Relaxed crystal structures

Sr3CaSn16 (Imm2), relaxed in r2SCAN:
{"group": "Imm2", "cell": {"a": 4.614, "b": 14.173, "c": 17.505}, "sites": [["Sr", "2a", 0, 0, 0], ["Sr", "4d", 0, 0.2501, 0.2238], ["Ca", "2b", 0, 0.5, 0.9991], ["Sn", "2a", 0, 0, 0.2029], ["Sn", "2b", 0, 0.5, 0.2012], ["Sn", "4d", 0, 0.1025, 0.8103], ["Sn", "4d", 0, 0.1182, 0.6094], ["Sn", "4d", 0, 0.1432, 0.4192], ["Sn", "4d", 0, 0.2533, 0.0243], ["Sn", "4d", 0, 0.3486, 0.4187], ["Sn", "4d", 0, 0.3781, 0.6125], ["Sn", "4d", 0, 0.3981, 0.8109]]}

SrCaHg6 (P-6m2), relaxed in r2SCAN:
{"group": "P-6m2", "cell": {"a": 6.88, "c": 5.069}, "sites": [["Sr", "1c", "1/3", "2/3", 0], ["Ca", "1f", "2/3", "1/3", 0.5], ["Hg", "3j", 0.838, 0.162, 0], ["Hg", "3k", 0.1543, 0.8457, 0.5]]}

SrCaTl6 (P4/mmm), relaxed in r2SCAN:
{"group": "P4/mmm", "cell": {"a": 4.894, "c": 9.73}, "sites": [["Sr", "1a", 0, 0, 0], ["Ca", "1b", 0, 0, 0.5], ["Tl", "1c", 0.5, 0.5, 0], ["Tl", "1d", 0.5, 0.5, 0.5], ["Tl", "4i", 0, 0.5, 0.2569]]}

Sr3CaTl12 (Im-3m), relaxed in r2SCAN:
{"group": "Im-3m", "cell": {"a": 9.832}, "sites": [["Ca", "2a", 0, 0, 0], ["Sr", "6b", 0, 0.5, 0.5], ["Tl", "24h", 0, 0.2472, 0.2472]]}

SrCaTl14 (P4/mmm), relaxed in r2SCAN:
{"group": "P4/mmm", "cell": {"a": 6.952, "c": 9.806}, "sites": [["Sr", "1a", 0, 0, 0], ["Ca", "1d", 0.5, 0.5, 0.5], ["Tl", "1b", 0, 0, 0.5], ["Tl", "1c", 0.5, 0.5, 0], ["Tl", "2f", 0, 0.5, 0], ["Tl", "2e", 0, 0.5, 0.5], ["Tl", "8r", 0.2525, 0.2525, 0.2544]]}

SrCaTl16 (P4/mmm), relaxed in r2SCAN:
{"group": "P4/mmm", "cell": {"a": 10.444, "c": 4.891}, "sites": [["Sr", "1a", 0, 0, 0], ["Ca", "1d", 0.5, 0.5, 0.5], ["Tl", "4j", 0.3322, 0.3322, 0], ["Tl", "4k", 0.176, 0.176, 0.5], ["Tl", "4l", 0.3406, 0, 0], ["Tl", "4o", 0.1661, 0.5, 0.5]]}

SrCaTl14 (P-6m2), relaxed in r2SCAN:
{"group": "P-6m2", "cell": {"a": 7.056, "c": 11.081}, "sites": [["Sr", "1a", 0, 0, 0], ["Ca", "1b", 0, 0, 0.5], ["Tl", "3j", 0.495, 0.505, 0], ["Tl", "3k", 0.4998, 0.5002, 0.5], ["Tl", "6n", 0.1711, 0.8289, 0.2549], ["Tl", "2i", "2/3", "1/3", 0.2457]]}

SrCaTl14 (P4mm), relaxed in r2SCAN:
{"group": "P4mm", "cell": {"a": 4.837, "c": 20.215}, "sites": [["Sr", "1a", 0, 0, 0], ["Ca", "1a", 0, 0, 0.2502], ["Tl", "1a", 0, 0, 0.4918], ["Tl", "1a", 0, 0, 0.7542], ["Tl", "1b", 0.5, 0.5, 0.0105], ["Tl", "1b", 0.5, 0.5, 0.2453], ["Tl", "1b", 0.5, 0.5, 0.4944], ["Tl", "1b", 0.5, 0.5, 0.7504], ["Tl", "2c", 0.5, 0, 0.1289], ["Tl", "2c", 0.5, 0, 0.3715], ["Tl", "2c", 0.5, 0, 0.623], ["Tl", "2c", 0.5, 0, 0.873]]}
